Relaxed structures: amorphous SiO2/HfO2 with an oxide layer of 50% P and 50% Sn

Each slab has the added oxide between SiO2 below and HfO2 above. Learned potentials melted, quenched and relaxed it. DFT then relaxed only its middle, for up to 12 steps.

A slab (Hf24O114P4Si24Sn4), relaxed in r2SCAN:
170
Lattice="10.5 0 0 0 10.5 0 0 0 30" pbc="T T F"
O 7.251 0.693 5.337
O 4.544 0.043 5.421
O 0.292 7.362 5.368
O 1.915 9.595 5.492
O 9.718 9.804 5.453
O 3.735 7.748 5.562
O 5.562 2.706 5.811
O 0.119 4.393 5.785
Si 0.486 8.895 5.937
Si 3.477 9.357 5.943
Si 5.759 1.071 5.974
Si 8.717 0.44 6.069
O 9.642 1.796 6.067
O 4.323 5.068 6.067
Si 0.344 5.976 6.264
Si 3.5 6.407 6.524
Si 5.507 4.121 6.683
O 1.92 6.02 6.742
Si 10.071 3.192 6.78
O 6.832 5.11 6.814
O 9.479 6.137 7.194
O 8.721 3.647 7.544
O 8.28 10.356 7.54
O 5.866 0.78 7.57
O 0.529 8.757 7.571
O 3.595 9.379 7.571
Si 8.234 5.179 7.681
O 0.654 3.058 7.996
O 4.152 6.838 7.951
O 6.113 8.684 7.957
O 5.189 3.599 8.191
Si 6.819 10.139 8.223
Si 4.563 8.34 8.375
O 0.574 0.648 8.567
Si 0.458 9.596 8.944
O 7.908 5.476 9.216
Si 0.759 2.064 9.278
Si 4.902 3.982 9.724
O 9.614 9.254 9.767
O 6.956 10.333 9.796
O 4.407 8.555 9.939
O 1.665 9.271 9.989
O 2.12 1.933 10.163
O 3.348 4.09 10.153
O 5.451 5.421 10.282
O 10.123 2.491 10.373
O 5.544 2.742 10.557
Si 8.265 5.472 10.826
O 8.544 7.142 10.828
O 7.819 3.767 11.068
Si 2.627 3.086 11.202
O 9.829 5.107 11.153
Si 9.267 8.506 11.164
Si 6.961 10.335 11.399
Si 10.266 3.621 11.538
Si 4.529 8.682 11.53
Si 1.614 9.14 11.596
Si 6.73 2.745 11.667
Si 5.597 5.907 11.824
O 7.38 1.3 11.888
O 1.334 3.754 11.885
O 5.446 9.973 11.881
O 0.199 8.379 11.984
O 8.15 9.377 11.962
O 7.192 5.722 12.149
O 5.369 7.451 12.108
O 3.017 8.5 12.096
O 1.566 0.022 12.46
O 3.555 2.697 12.468
O 4.6 5.122 12.817
O 9.534 3.218 12.964
O 6.085 3.091 13.125
Si 4.555 3.591 13.402
O 9.88 0.918 13.874
P 9.711 2.396 14.246
Sn 0.995 10.304 14.302
O 5.046 9.81 14.722
O 4.149 3.606 14.937
O 8.43 2.538 15.072
O 0.404 2.905 15.052
Sn 7.417 6.314 15.164
O 0.329 8.807 15.34
O 2.027 0.718 15.681
P 5.441 0.01 15.971
O 4.989 1.456 16.06
O 6.016 5.108 16.118
O 7.048 0.053 16.203
O 6.414 7.76 16.305
O 10.045 0.648 16.846
Hf 1.193 2.069 16.791
Hf 4.825 3.349 16.798
O 3.386 6.625 16.826
Hf 8.214 1.633 16.892
Sn 0.164 9.292 17.274
O 5.043 9.761 17.267
O 2.767 3.163 17.397
O 6.809 2.882 17.512
Sn 5.367 6.47 17.458
O 8.902 8.355 17.525
O 9.817 3.083 17.582
O 2.124 8.698 17.564
P 2.728 7.375 17.996
Hf 6.885 9.175 18.043
O 4.907 4.845 18.53
O 9.233 5.381 18.475
O 6.941 7.135 18.645
O 7.821 0.546 18.666
O 1.475 1.185 18.73
O 1.674 6.533 18.743
O 4.706 2.191 18.867
P 9.608 3.948 18.86
O 4.027 7.565 18.914
Hf 9.025 7.308 19.309
O 0.058 9.14 19.32
Hf 2.879 2.538 19.439
Hf 6.519 2.672 19.621
O 0.461 3.968 19.618
O 8.525 3.278 19.683
O 5.795 9.553 19.743
O 8.07 8.691 20.277
Hf 1.201 0.03 20.48
O 2.902 4.237 20.474
Hf 8.151 0.097 20.65
Hf 4.693 5.315 20.58
Hf 1.335 5.619 20.59
O 2.683 9.27 20.65
Hf 4.48 8.581 20.805
O 6.042 3.995 20.901
O 10.092 6.605 20.914
O 5.79 6.928 21.043
O 9.891 0.936 21.051
O 6.617 1.32 21.064
O 2.618 1.435 21.07
O 2.998 6.676 21.155
O 1.091 0.047 22.732
O 4.588 0.044 22.734
O 8.087 0.047 22.731
O 1.09 5.297 22.735
O 4.59 5.295 22.733
O 8.087 5.297 22.736
O 1.09 2.574 22.928
O 4.589 2.571 22.928
O 8.088 2.573 22.927
O 1.088 7.822 22.926
O 4.589 7.819 22.928
O 8.088 7.821 22.927
Hf 2.838 1.456 23.219
Hf 6.338 1.456 23.218
Hf 9.839 1.459 23.215
Hf 2.838 6.706 23.216
Hf 6.338 6.706 23.219
Hf 9.838 6.707 23.219
Hf 1.09 4.042 24.319
Hf 4.59 4.041 24.317
Hf 8.089 4.042 24.319
Hf 1.09 9.292 24.315
Hf 4.589 9.29 24.317
Hf 8.089 9.292 24.315
O 2.838 0.083 24.691
O 6.339 0.083 24.69
O 9.838 0.085 24.684
O 2.839 2.892 24.746
O 6.34 2.892 24.744
O 9.839 2.894 24.743
O 2.84 5.333 24.69
O 6.337 5.333 24.691
O 9.839 5.335 24.692
O 2.838 8.142 24.741
O 6.339 8.142 24.744
O 9.839 8.145 24.743

A slab (Hf24O114P4Si24Sn4), relaxed in r2SCAN:
170
Lattice="10.5 0 0 0 10.5 0 0 0 30" pbc="T T F"
O 6.674 5.241 5.319
O 9.338 4.465 5.459
O 8.583 6.984 5.548
O 5.724 2.921 5.563
O 5.652 0.36 5.692
O 0.932 2.723 5.835
O 3.814 4.537 5.774
O 0.122 8.522 5.79
O 7.84 9.416 5.786
Si 8.158 5.497 5.948
O 5.369 8.294 5.939
O 1.144 0.239 6.033
Si 5.435 4.437 6.017
O 3.397 1.702 6.126
O 3.029 6.829 6.155
Si 9.041 8.372 6.204
Si 5.002 1.686 6.309
Si 0.051 3.935 6.413
Si 6.322 9.556 6.352
Si 1.845 1.586 6.535
O 1.177 5.092 6.635
Si 1.333 9.261 6.637
Si 2.759 5.348 6.736
O 2.973 9.179 6.68
Si 4.019 7.942 6.771
O 5.596 4.886 7.579
O 8.157 5.403 7.576
O 9.838 3.473 7.808
O 8.956 8.503 7.826
O 5.412 1.902 7.854
O 6.14 9.698 7.97
O 1.737 1.59 8.155
O 4.577 7.365 8.207
O 0.969 8.95 8.194
O 3.217 5.222 8.319
Si 8.679 4.283 8.626
Si 4.744 5.787 8.633
Si 9.995 9.21 8.839
O 9.903 0.354 8.888
O 7.448 3.324 9.084
Si 6.224 2.316 9.205
Si 0.831 1.076 9.409
Si 6.156 10.035 9.563
O 6.909 0.951 9.753
O 9.239 5.08 9.876
O 5.055 5.535 10.179
O 9.807 8.384 10.195
O 5.184 2.935 10.285
O 4.701 10.322 10.274
O 1.478 10.367 10.33
O 0.845 2.409 10.364
O 6.923 8.908 10.443
O 2.975 4.124 11.149
Si 4.614 4.239 11.082
Si 2.002 2.854 11.43
Si 8.725 5.463 11.353
O 7.494 6.564 11.425
O 3.078 1.648 11.563
Si 4.122 0.411 11.678
Si 10.115 7.859 11.69
Si 7.347 8.13 11.79
O 10.022 6.279 11.895
Si 1.622 9.798 11.853
O 8.149 4.1 11.991
O 1.102 8.286 12.062
O 3.175 9.75 12.303
O 8.828 8.557 12.502
O 5.22 4.407 12.567
O 5.274 0.889 12.707
O 0.58 0.129 12.769
O 1.185 3.067 12.847
O 6.429 8.502 13.063
Sn 6.941 4.258 13.519
Sn 0.879 1.539 14.007
O 6.943 2.414 14.124
O 8.809 5.423 14.101
Si 5.721 1.395 14.18
O 8.646 0.398 14.456
Hf 7.476 9.194 14.601
O 2.608 0.941 14.811
O 4.499 2.456 14.779
O 6.054 0.052 15.038
O 6.792 5.116 15.39
P 8.179 5.87 15.402
O 1.954 3.196 15.49
O 7.894 7.395 15.463
P 3.205 2.125 15.564
O 0.099 1.059 15.784
P 9.095 0.597 15.938
O 1.273 6.25 15.954
O 8.795 9.689 16.503
O 9.073 5.412 16.611
O 8.492 1.726 16.779
Sn 0.908 4.456 16.884
O 3.551 5.737 16.856
P 2.419 6.773 16.902
O 2.779 8.235 16.913
O 3.552 1.872 16.972
O 1.782 6.416 18.306
O 10.2 4.04 18.399
O 2.14 3.664 18.462
O 7.353 7.215 18.59
O 7.355 0.064 18.695
O 2.18 0.231 18.694
O 4.657 0.157 18.712
O 9.881 0.162 18.77
O 4.711 3.629 18.834
O 7.7 3.62 18.797
O 9.851 7.225 18.776
Hf 3.441 9.064 18.842
Sn 8.501 1.751 18.886
Hf 8.579 5.53 18.883
O 4.41 7.173 18.892
Hf 3.397 1.906 19.014
Hf 3.519 5.276 19.036
Hf 8.572 8.904 19.015
O 1.892 8.73 20.106
Hf 0.788 0.15 20.163
Hf 5.995 0.122 20.24
Hf 6.146 3.64 20.247
Hf 0.778 3.692 20.192
Hf 0.707 7.085 20.224
Hf 5.986 7.183 20.197
O 1.887 1.996 20.433
O 7.16 5.463 20.372
O 7.131 1.848 20.479
O 9.865 2.06 20.5
O 1.977 5.38 20.471
O 7.167 8.865 20.505
O 9.856 5.376 20.62
O 4.626 1.86 20.682
O 4.698 5.392 20.705
O 9.9 8.925 20.678
O 4.605 8.968 20.655
O 0.53 0.165 22.331
O 5.778 0.157 22.327
O 0.524 3.674 22.328
O 5.772 3.66 22.322
O 0.532 7.179 22.339
O 5.78 7.155 22.33
O 3.249 0.163 22.524
O 8.499 0.164 22.527
O 3.243 3.663 22.515
O 8.496 3.669 22.522
O 3.25 7.166 22.527
O 8.502 7.168 22.534
Hf 4.359 1.914 22.804
Hf 9.609 1.919 22.808
Hf 4.363 5.412 22.805
Hf 9.614 5.418 22.818
Hf 4.365 8.914 22.81
Hf 9.618 8.918 22.822
Hf 1.776 0.167 23.916
Hf 7.025 0.162 23.915
Hf 1.775 3.667 23.912
Hf 7.021 3.662 23.91
Hf 1.781 7.168 23.922
Hf 7.026 7.161 23.918
O 0.475 1.926 24.282
O 2.919 1.917 24.334
O 5.724 1.913 24.281
O 8.166 1.915 24.333
O 0.483 5.422 24.292
O 2.925 5.413 24.333
O 5.728 5.406 24.284
O 8.171 5.411 24.343
O 0.481 8.926 24.303
O 2.924 8.918 24.339
O 5.729 8.91 24.288
O 8.171 8.915 24.345

A slab (Hf24O114P4Si24Sn4), relaxed in r2SCAN:
170
Lattice="10.5 0 0 0 10.5 0 0 0 30" pbc="T T F"
O 9.456 5.36 5.366
O 6.75 5.894 5.388
O 4.896 7.964 5.362
O 4.37 0.25 5.663
O 1.628 4.806 5.749
O 0.571 7.324 5.662
O 4.18 5.397 5.82
O 2.514 9.02 5.764
Si 5.356 6.507 5.981
O 6.089 2.103 6.129
O 3.513 2.834 6.107
Si 0.357 5.767 6.101
Si 4.083 9.208 6.086
O 0.042 10.028 6.117
Si 8.049 5.33 6.193
Si 1.043 8.726 6.323
Si 3.06 4.377 6.421
Si 4.574 1.642 6.48
O 7.927 3.803 6.701
O 8.487 1.21 6.898
Si 7.349 2.369 7.11
Si 9.803 0.37 7.32
O 8.207 6.273 7.513
O 5.62 6.753 7.564
O 0.142 5.611 7.722
O 4.476 9.098 7.667
O 1.114 8.47 7.915
O 0.369 1.413 8.025
O 2.906 4.525 8.044
O 4.504 1.344 8.085
O 9.441 9.755 8.449
Si 4.758 7.742 8.501
O 6.78 2.412 8.646
Si 9.351 6.058 8.627
O 3.315 7.041 8.668
Si 0.017 8.71 9.073
Si 2.897 5.602 9.243
Si 5.507 1.637 9.319
O 9.567 7.447 9.381
Si 0.418 1.848 9.613
O 0.961 3.356 9.734
O 9.354 4.949 9.807
O 1.452 5.842 9.945
O 5.504 7.968 9.896
O 6.155 0.397 10.154
O 1.495 0.941 10.414
O 4.579 2.413 10.385
Si 0.369 4.704 10.357
O 3.902 5.156 10.418
O 0.845 8.921 10.44
O 9.507 1.847 10.468
O 3.357 8.258 11.314
Si 4.978 8.044 11.431
Si 1.808 8.548 11.686
Si 6.412 0.217 11.762
Si 1.633 0.873 12.043
Si 4.358 2.339 11.996
O 0.397 4.782 11.971
Si 4.205 5.289 12.009
Si 9.214 1.657 12.092
O 5.885 9.208 12.125
O 7.962 0.59 12.152
O 5.136 6.616 12.175
O 2.844 1.882 12.421
O 5.439 1.26 12.549
O 4.631 3.825 12.52
O 1.079 7.36 12.529
O 1.939 9.884 12.591
O 0.172 1.187 12.662
O 2.847 5.536 12.867
Si 1.277 5.8 12.903
O 8.926 2.967 13.027
O 6.636 4.959 13.45
O 0.686 5.293 14.349
Sn 9.84 3.807 14.58
P 6.73 5.177 14.883
O 3.954 10.383 14.986
O 4.637 2.307 15.059
O 0.002 2.126 15.372
O 8.091 4.45 15.405
O 6.859 6.595 15.499
O 6.347 0.408 15.603
P 4.895 0.897 15.581
O 1.321 7.693 15.654
O 4.095 7.687 15.682
O 5.592 4.658 15.906
Hf 2.696 9.04 15.995
O 1.477 0.265 16.077
P 0.975 1.633 16.476
O 2.163 2.626 16.566
O 10.318 4.722 16.631
Hf 3.985 3.421 16.683
O 3.154 5.241 16.664
Sn 1.307 6.034 16.651
O 8.189 9.507 16.688
Hf 5.204 6.665 16.859
O 4.691 1.069 17.168
O 9.18 7.206 17.271
Hf 8.438 5.214 17.388
P 9.033 8.672 17.634
Hf 6.503 10.317 17.607
O 5.57 8.557 17.71
O 0.238 1.612 17.813
O 10.438 9.204 17.805
O 7.457 3.549 17.873
O 2.878 8.871 17.983
O 6.974 6.35 18.17
O 1.128 6.738 18.561
O 4.311 3.33 18.665
O 7.583 1.035 18.912
O 4.434 6.384 18.85
O 8.193 8.878 19.022
Hf 1.329 9.057 19.286
O 2.322 0.44 19.446
O 0.719 3.799 19.413
O 8.941 5.054 19.442
Hf 4.461 8.346 19.494
O 5.224 10.308 19.499
Hf 7.617 3.325 19.744
Sn 0.857 1.875 19.761
Sn 4.193 1.436 19.898
Hf 7.732 6.696 20.025
Hf 0.701 5.596 20.134
O 10.378 10.408 20.08
Hf 4.366 4.799 20.162
Hf 8.481 0.135 20.35
O 6.459 4.972 20.375
O 9.331 2.209 20.522
O 2.678 8.199 20.525
O 5.916 2.434 20.571
O 2.757 2.607 20.623
O 2.589 5.343 20.602
O 9.674 7.37 20.578
O 6.12 7.845 20.588
O 0.86 1.134 22.188
O 4.37 1.134 22.19
O 7.861 1.133 22.193
O 0.86 6.385 22.189
O 4.367 6.385 22.191
O 7.861 6.382 22.192
O 0.859 3.658 22.381
O 4.362 3.659 22.383
O 7.859 3.657 22.389
O 0.862 8.909 22.381
O 4.364 8.909 22.384
O 7.862 8.908 22.386
Hf 2.612 2.545 22.672
Hf 6.111 2.542 22.678
Hf 9.609 2.543 22.675
Hf 2.612 7.795 22.672
Hf 6.113 7.792 22.676
Hf 9.611 7.794 22.674
Hf 0.861 5.129 23.77
Hf 4.362 5.129 23.773
Hf 7.861 5.128 23.776
Hf 0.863 10.379 23.771
Hf 4.365 10.379 23.773
Hf 7.864 10.378 23.775
O 2.613 1.171 24.141
O 9.612 1.171 24.148
O 2.61 6.421 24.142
O 6.111 6.419 24.149
O 9.61 6.421 24.147
O 6.112 1.169 24.151
O 2.61 3.981 24.196
O 6.109 3.978 24.203
O 9.612 3.981 24.2
O 2.613 9.231 24.198
O 6.113 9.228 24.202
O 9.615 9.23 24.198

A slab (Hf24O114P4Si24Sn4), relaxed in r2SCAN:
170
Lattice="10.5 0 0 0 10.5 0 0 0 30" pbc="T T F"
O 3.771 7.743 5.305
O 9.585 5.311 5.408
O 9.465 2.635 5.531
O 9.933 0.17 5.583
O 1.26 6.575 5.582
O 5.697 9.625 5.585
O 1.648 9.165 5.683
O 7.476 1.032 5.946
Si 2.315 7.725 6.001
O 9.752 8.157 5.961
Si 10.224 6.617 6.146
O 6.062 6.858 6.076
Si 5.131 8.196 6.092
Si 9.016 1.282 6.299
O 4.958 1.707 6.282
Si 9.757 3.975 6.337
Si 0.182 9.459 6.299
Si 6.038 0.501 6.408
O 5.662 4.224 6.65
O 0.708 3.971 7.054
Si 4.71 3.021 7.22
O 3.136 3.356 7.248
Si 5.891 5.716 7.25
O 8.655 4.036 7.525
O 2.402 7.455 7.611
O 9.818 6.382 7.718
O 4.741 8.423 7.663
O 9.345 1.273 7.92
O 0.458 9.829 7.875
O 6.136 0.165 7.968
Si 1.774 3.389 8.119
O 4.539 5.926 8.142
O 7.151 5.95 8.239
Si 8.667 5.42 8.359
Si 3.788 7.325 8.418
O 1.317 1.88 8.55
Si 0.189 0.711 8.708
O 5.104 2.772 8.764
O 1.875 4.374 9.385
Si 6.244 10.395 9.598
O 9.118 5.143 9.865
O 3.637 7.593 9.984
O 7.535 9.571 10.146
O 4.776 9.866 10.069
O 10.431 0.431 10.24
Si 5.06 2.455 10.342
O 6.27 1.348 10.441
O 9.176 7.699 10.593
Si 3.678 8.964 10.845
O 2.122 9.46 10.806
O 3.604 1.959 10.936
Si 1.869 4.814 10.945
Si 9.603 6.204 10.999
O 5.511 3.741 11.188
O 0.698 5.898 11.243
O 3.367 5.325 11.294
Si 0.801 10.177 11.414
Si 8.503 9.041 11.492
Sn 8.407 2.099 11.73
O 1.586 3.469 11.825
O 5.952 6.176 11.777
Si 4.819 5.008 11.983
Si 2.448 2.134 12.092
O 10.116 9.345 12.092
O 1.425 0.907 12.264
O 8.679 5.744 12.278
O 8.037 0.124 12.359
O 4.153 8.802 12.371
O 7.613 8.097 12.534
Si 7.292 6.523 12.63
O 5.499 1.454 13.517
O 4.499 4.689 13.515
O 3.143 2.255 13.565
O 7.959 2.426 13.764
Si 4.552 9.08 13.92
O 6.895 5.901 14.098
Sn 7.224 0.48 14.225
O 6.093 9.39 14.249
P 4.215 1.436 14.335
O 3.699 10.457 14.38
O 10.139 1.453 14.705
O 4.196 7.795 14.796
O 8.774 9.891 15.217
P 6.907 5.395 15.547
O 0.843 9.84 15.48
P 10.084 0.19 15.588
Sn 8.759 2.737 15.627
O 4.365 2.008 15.712
O 8.252 4.704 15.801
O 5.82 4.408 15.911
O 7.264 1.442 16.147
O 6.711 6.698 16.355
O 10.326 3.529 16.64
Hf 4.614 7.584 16.749
O 9.892 7.888 16.689
O 2.303 3.058 16.859
O 9.932 0.755 17.004
O 3.665 5.741 17.023
O 3.049 8.696 17.01
Hf 4.269 3.674 17.052
Sn 1.131 8.632 17.146
O 6.086 9.217 17.082
Hf 8.039 8.291 17.169
P 1.006 3.368 17.58
Hf 6.47 0.505 18.135
O 5.111 2.166 18.359
O 8.232 9.854 18.426
O 1.229 4.623 18.451
O 8.06 7.031 18.618
O 0.684 2.341 18.719
O 1.293 7.299 18.727
O 0.877 9.815 18.745
O 8.026 1.822 18.867
O 4.544 7.304 18.87
O 4.105 4.333 19.003
Hf 9.779 0.617 19.142
Hf 2.867 6.063 19.088
O 5.437 10.138 19.635
O 6.902 4.645 20.04
Hf 4.556 2.896 20.275
Hf 8.085 6.238 20.328
Hf 8.031 3.092 20.429
O 9.555 4.584 20.401
Hf 0.816 8.49 20.411
Hf 4.845 8.475 20.431
Hf 0.933 3.66 20.471
O 2.286 5.085 20.719
O 9.958 9.95 20.744
O 2.766 2.274 20.838
O 2.844 7.791 20.813
O 9.874 2.059 20.876
O 9.852 7.231 20.936
O 6.295 2.119 20.976
O 6.394 7.329 20.965
O 1.058 3.354 22.566
O 4.564 3.353 22.559
O 8.062 3.354 22.562
O 1.063 8.604 22.576
O 4.565 8.605 22.576
O 8.066 8.608 22.577
O 1.062 0.827 22.763
O 4.563 0.825 22.762
O 8.063 0.826 22.77
O 1.064 6.079 22.763
O 4.564 6.079 22.759
O 8.063 6.081 22.764
Hf 2.813 1.943 23.046
Hf 6.313 1.941 23.047
Hf 9.812 1.944 23.052
Hf 2.814 7.196 23.057
Hf 6.314 7.196 23.056
Hf 9.814 7.197 23.058
Hf 1.063 4.607 24.15
Hf 4.563 4.606 24.144
Hf 8.061 4.606 24.148
Hf 1.063 9.861 24.158
Hf 4.562 9.86 24.159
Hf 8.063 9.858 24.162
O 2.814 3.314 24.515
O 6.312 3.312 24.517
O 9.809 3.314 24.523
O 2.813 8.566 24.53
O 6.314 8.564 24.532
O 9.816 8.566 24.533
O 2.813 0.51 24.58
O 6.309 0.507 24.584
O 9.814 0.509 24.584
O 2.815 5.754 24.577
O 6.311 5.753 24.577
O 9.813 5.754 24.578

A slab (Hf24O114P4Si24Sn4), relaxed in r2SCAN:
170
Lattice="10.5 0 0 0 10.5 0 0 0 30" pbc="T T F"
O 0.125 0.099 5.293
O 0.422 7.996 5.351
O 2.744 9.601 5.5
O 8.546 9.056 5.597
O 8.246 1.367 5.718
Si 1.164 9.407 5.759
O 7.656 3.997 5.902
O 8.871 6.288 5.861
Si 9.131 0.048 6
Si 9.46 7.758 6.081
O 4.395 0.877 6.45
O 6.388 6.367 6.437
O 4.925 8.612 6.515
Si 7.702 5.45 6.636
Si 7.792 2.586 6.707
Si 3.871 9.848 6.685
O 3.899 6.18 7.158
Si 5.206 7.167 7.198
O 3.931 3.467 7.261
O 6.352 2.299 7.361
O 1.158 9.436 7.371
Si 4.771 2.083 7.493
O 9.299 10.493 7.63
O 9.624 7.905 7.716
O 8.867 2.793 7.919
Si 3.706 4.853 8.093
O 7.91 5.144 8.242
Si 10.282 9.322 8.177
O 3.472 9.816 8.273
O 2.251 5.004 8.792
O 5.641 7.363 8.763
O 4.45 1.598 9.006
Si 8.786 3.986 9.029
O 10.212 4.706 9.129
O 4.958 4.865 9.125
Si 3.994 0.151 9.579
O 10.47 9.433 9.754
Si 1.107 4.635 9.902
Si 5.448 6.208 9.91
O 7.862 9.384 10.213
O 5.278 9.942 10.25
O 8.406 3.323 10.431
O 1.208 3.096 10.461
O 2.94 0.595 10.755
Si 9.323 9.038 10.824
O 6.685 5.758 10.872
O 4.238 6.609 10.927
Si 6.676 10.125 11.032
O 0.979 5.698 11.137
O 9.471 7.463 11.148
O 6.992 1.213 11.204
Sn 2.731 2.415 11.434
O 3.48 4.208 11.425
Si 7.88 2.472 11.702
Si 0.212 6.845 11.989
O 9.55 9.924 12.129
Si 3.87 5.588 12.159
O 1.231 8.085 12.284
Si 6.667 5.153 12.401
O 6.991 3.566 12.487
O 6.659 9.364 12.473
O 3.763 8.748 12.624
O 9.075 1.923 12.67
O 5.202 5.351 13.039
O 2.843 6.311 13.178
Si 2.528 7.909 13.218
Si 9.673 0.533 13.272
O 7.649 6.023 13.287
O 2.964 2.426 13.394
O 10.169 6.398 13.447
O 4.876 0.83 13.485
Sn 5.21 9.383 13.735
O 0.682 0.604 13.817
P 3.951 1.724 14.346
Si 8.788 6.486 14.299
O 8.691 0.004 14.502
O 8.304 8.044 14.694
O 2.333 8.485 14.75
O 4.835 2.692 15.109
O 3.16 0.867 15.335
P 8.868 9.278 15.472
Sn 1.41 10.273 15.494
O 8.84 5.626 15.62
O 5.155 8.771 15.566
O 10.345 8.96 15.676
O 0.943 4.768 15.869
O 3.309 6.129 16.175
Sn 3.555 8.036 16.507
O 0.213 0.931 16.624
Si 2.275 5.007 16.738
O 8.113 9.612 16.714
O 9.19 2.958 16.755
Hf 9.854 4.948 17.146
O 2.408 9.623 17.115
Hf 5.115 2.713 17.173
O 3.155 3.675 17.158
P 10.205 2.054 17.477
O 6.63 1.392 17.553
O 0.81 2.978 17.96
O 6.33 3.914 17.999
O 6.511 7.874 17.974
O 1.467 5.585 18.109
O 8.727 6.538 18.164
Hf 6.845 9.976 18.416
O 3.571 7.848 18.485
O 9.463 1.449 18.736
O 4.168 1.887 18.781
P 7.502 7.141 18.875
O 4.979 10.042 18.87
O 9.092 4.216 18.991
Hf 7.619 2.723 19.09
Hf 2.551 3.038 19.267
Hf 2.926 9.846 19.253
O 3.67 4.808 19.358
O 1.688 0.98 19.583
O 8.153 8.399 19.631
Hf 2.559 6.58 19.668
O 6.695 6.158 19.781
O 1.484 8.548 19.887
O 7.041 0.78 19.996
O 6.293 3.166 20.536
Hf 5.121 1.271 20.625
O 1.038 3.296 20.608
Hf 5.215 4.918 20.618
O 0.842 6.264 20.604
Hf 10.487 1.376 20.679
Hf 10.04 4.715 20.707
Hf 10.107 8.099 20.68
O 9.684 10.052 21.046
O 9.033 2.83 21.099
O 3.806 2.909 21.085
O 3.74 10.283 21.061
O 8.996 6.45 21.194
O 3.889 6.458 21.155
O 5.053 1.243 22.762
O 10.306 1.245 22.774
O 10.305 4.747 22.775
O 5.053 4.75 22.767
O 5.053 8.243 22.764
O 10.306 8.242 22.774
O 2.526 1.243 22.96
O 7.778 1.244 22.964
O 2.524 4.747 22.954
O 7.779 4.745 22.964
O 2.523 8.241 22.96
O 7.777 8.245 22.966
Hf 3.643 2.996 23.242
Hf 3.644 6.495 23.247
Hf 3.641 9.992 23.244
Hf 8.896 2.994 23.254
Hf 8.896 6.496 23.258
Hf 8.893 9.995 23.256
Hf 6.304 1.243 24.348
Hf 1.061 1.243 24.355
Hf 1.062 4.744 24.355
Hf 6.307 4.745 24.352
Hf 1.059 8.242 24.358
Hf 6.303 8.244 24.352
O 5.011 2.995 24.716
O 10.265 2.994 24.729
O 5.009 6.503 24.725
O 10.263 6.5 24.735
O 5.01 9.996 24.717
O 10.266 9.996 24.727
O 2.208 2.997 24.771
O 7.452 2.994 24.776
O 2.208 6.49 24.778
O 7.451 6.493 24.78
O 2.209 9.991 24.777
O 7.452 9.995 24.78
